Relaxed structures: Pm-3m RbHgF3(100) on Pm-3m RbCaF3(100)

1 cell of RbHgF3(100) on 1 of RbCaF3(100), with [001] along [010]; the film is strained by −2.0% and −2.0% in the plane and +2.0% along its normal. The learned potential PET-MAD placed the film on the substrate, for up to three pairs of terminations. DFT then relaxed up to 6 Å on each side of the interface, with the rest of the substrate held and the rest of the film rigid, and the same atoms of each slab alone.

The interface (5 Ca, 30 F, 5 Hg and 10 Rb atoms), relaxed in r2SCAN+rVV10:
50
Lattice="4.4376 0 0 0 4.4376 0 0 0 56" pbc="T T F"
F 2.217 2.223 6.536
Rb 4.436 4.436 6.755
Ca 2.214 2.217 8.739
F 2.213 0 8.776
F 4.434 2.214 8.772
F 2.22 2.222 10.971
Rb 4.432 4.434 11.002
F 2.219 0 13.187
F 0 2.219 13.187
Ca 2.219 2.219 13.187
Rb 0 0 15.405
F 2.219 2.219 15.405
F 2.219 0 17.624
F 0 2.219 17.624
Ca 2.219 2.219 17.624
Rb 0 0 19.843
F 2.219 2.219 19.843
F 2.219 0 22.062
F 0 2.219 22.062
Ca 2.219 2.219 22.062
Rb 0.001 0.006 24.279
F 2.22 2.221 24.275
F 2.221 0.007 26.503
F 0.001 2.224 26.483
Ca 2.22 2.226 26.487
F 2.22 2.233 28.698
Rb 0.001 0.008 28.752
F 4.43 2.204 30.819
Hg 2.213 2.235 30.989
F 2.171 0.014 31.183
Rb 4.43 0.031 33.3
F 2.242 2.241 33.277
F 2.218 0.03 35.568
Hg 2.218 2.249 35.568
F 4.437 2.249 35.568
Rb 4.437 0.03 37.878
F 2.218 2.249 37.878
F 2.218 0.03 40.187
Hg 2.218 2.249 40.187
F 4.437 2.249 40.187
Rb 4.437 0.03 42.497
F 2.218 2.249 42.497
F 2.218 0.03 44.807
Hg 2.218 2.249 44.807
F 4.437 2.249 44.807
Rb 4.433 0.024 47.15
F 2.215 2.245 47.097
F 4.432 2.24 49.333
F 2.211 0.025 49.354
Hg 2.212 2.247 49.423

The strained slab of Pm-3m RbHgF3(100) alone (15 F, 5 Hg and 5 Rb atoms), relaxed in r2SCAN+rVV10:
25
Lattice="4.4376 0 0 0 4.4376 0 0 0 34.56" pbc="T T F"
F 2.165 2.41 6.943
Rb 0.01 4.384 7.305
Hg 2.215 2.235 9.187
F 2.248 0.012 9.349
F 4.434 2.071 9.285
F 2.205 2.266 11.491
Rb 0 0.034 11.559
F 2.217 0.041 13.785
Hg 2.217 2.26 13.785
F 4.436 2.26 13.785
Rb 4.436 0.041 16.095
F 2.217 2.26 16.095
F 2.217 0.041 18.405
Hg 2.217 2.26 18.405
F 4.436 2.26 18.405
Rb 4.436 0.041 20.714
F 2.217 2.26 20.714
F 2.217 0.041 23.024
Hg 2.217 2.26 23.024
F 4.436 2.26 23.024
F 2.215 2.255 25.314
Rb 4.432 0.035 25.367
F 2.21 0.036 27.571
Hg 2.212 2.257 27.641
F 4.431 2.25 27.55

The interface (5 Ca, 30 F, 5 Hg and 10 Rb atoms), relaxed in r2SCAN+rVV10:
50
Lattice="4.4376 0 0 0 4.4376 0 0 0 56" pbc="T T F"
F 2.217 2.223 6.593
Rb 4.436 4.436 6.812
F 2.213 0 8.833
Ca 2.214 2.217 8.796
F 4.434 2.214 8.829
F 2.22 2.222 11.028
Rb 4.432 4.434 11.059
F 2.219 0 13.243
F 0 2.219 13.243
Ca 2.219 2.219 13.243
Rb 0 0 15.462
F 2.219 2.219 15.462
F 2.219 0 17.681
F 0 2.219 17.681
Ca 2.219 2.219 17.681
Rb 0 0 19.9
F 2.219 2.219 19.9
F 2.219 0 22.119
F 0 2.219 22.119
Ca 2.219 2.219 22.119
F 2.216 2.202 24.338
Rb 0.01 4.434 24.295
F 2.215 0.001 26.35
Ca 2.222 2.187 26.538
F 0.003 2.489 26.506
F 2.234 2.89 28.736
Hg 0.014 3.506 28.683
F 0.019 1.198 29.027
F 0.012 3.454 30.978
Rb 2.249 1.233 31.07
F 0.029 1.224 33.272
Hg 0.029 3.442 33.272
F 2.248 3.442 33.272
Rb 2.248 1.224 35.582
F 0.029 3.442 35.582
F 0.029 1.224 37.892
Hg 0.029 3.442 37.892
F 2.248 3.442 37.892
Rb 2.248 1.224 40.202
F 0.029 3.442 40.202
F 0.029 1.224 42.511
Hg 0.029 3.442 42.511
F 2.248 3.442 42.511
Rb 2.242 1.216 44.738
F 0.03 3.445 44.807
F 0.003 1.224 46.999
F 2.243 3.415 47.008
Hg 0.025 3.444 47.121
Rb 2.238 1.218 49.01
F 0.015 3.446 49.384

The strained slab of Pm-3m RbHgF3(100) alone (15 F, 5 Hg and 5 Rb atoms), relaxed in r2SCAN+rVV10:
25
Lattice="4.4376 0 0 0 4.4376 0 0 0 34.56" pbc="T T F"
Hg 0.034 3.43 6.944
F 0.033 1.21 7.03
F 2.252 3.429 7.043
Rb 2.254 1.213 9.241
F 0.035 3.43 9.238
F 0.039 1.215 11.533
Hg 0.039 3.434 11.533
F 2.257 3.434 11.533
Rb 2.257 1.215 13.843
F 0.039 3.434 13.843
F 0.039 1.215 16.152
Hg 0.039 3.434 16.152
F 2.257 3.434 16.152
Rb 2.257 1.215 18.462
F 0.039 3.434 18.462
F 0.039 1.215 20.772
Hg 0.039 3.434 20.772
F 2.257 3.434 20.772
Rb 2.252 1.208 22.999
F 0.04 3.436 23.068
F 0.013 1.215 25.259
F 2.253 3.406 25.269
Hg 0.034 3.435 25.382
Rb 2.248 1.21 27.27
F 0.025 3.437 27.645

The interface (5 Ca, 30 F, 5 Hg and 10 Rb atoms), relaxed in r2SCAN+rVV10:
50
Lattice="4.4376 0 0 0 4.4376 0 0 0 56" pbc="T T F"
Ca 2.216 2.218 6.55
F 4.434 2.216 6.545
F 2.211 4.437 6.54
Rb 4.434 0 8.687
F 2.22 2.219 8.708
F 2.219 0 10.93
F 0 2.219 10.93
Ca 2.219 2.219 10.93
Rb 0 0 13.149
F 2.219 2.219 13.149
F 2.219 0 15.368
F 0 2.219 15.368
Ca 2.219 2.219 15.368
Rb 0 0 17.587
F 2.219 2.219 17.587
F 2.219 0 19.805
F 0 2.219 19.805
Ca 2.219 2.219 19.805
Rb 4.436 0.006 22.022
F 2.219 2.221 22.019
F 2.218 0.007 24.225
Ca 2.218 2.225 24.229
F 4.437 2.225 24.246
F 2.222 2.23 26.441
Rb 4.434 0.009 26.494
F 2.198 0.021 28.551
Hg 2.217 2.239 28.731
F 4.436 2.284 28.935
Rb 0.004 0.024 31.044
F 2.22 2.211 31.019
F 2.222 0.017 33.308
F 0.003 2.235 33.308
Hg 2.222 2.235 33.308
Rb 0.003 0.017 35.618
F 2.222 2.235 35.618
F 2.222 0.017 37.928
F 0.003 2.235 37.928
Hg 2.222 2.235 37.928
Rb 0.003 0.017 40.237
F 2.222 2.235 40.237
F 2.222 0.017 42.547
F 0.003 2.235 42.547
Hg 2.222 2.235 42.547
Rb 4.435 0.009 44.774
F 2.223 2.238 44.843
F 2.197 0.017 47.034
F 4.436 2.208 47.044
Hg 2.218 2.237 47.157
Rb 4.431 0.011 49.046
F 2.208 2.239 49.42
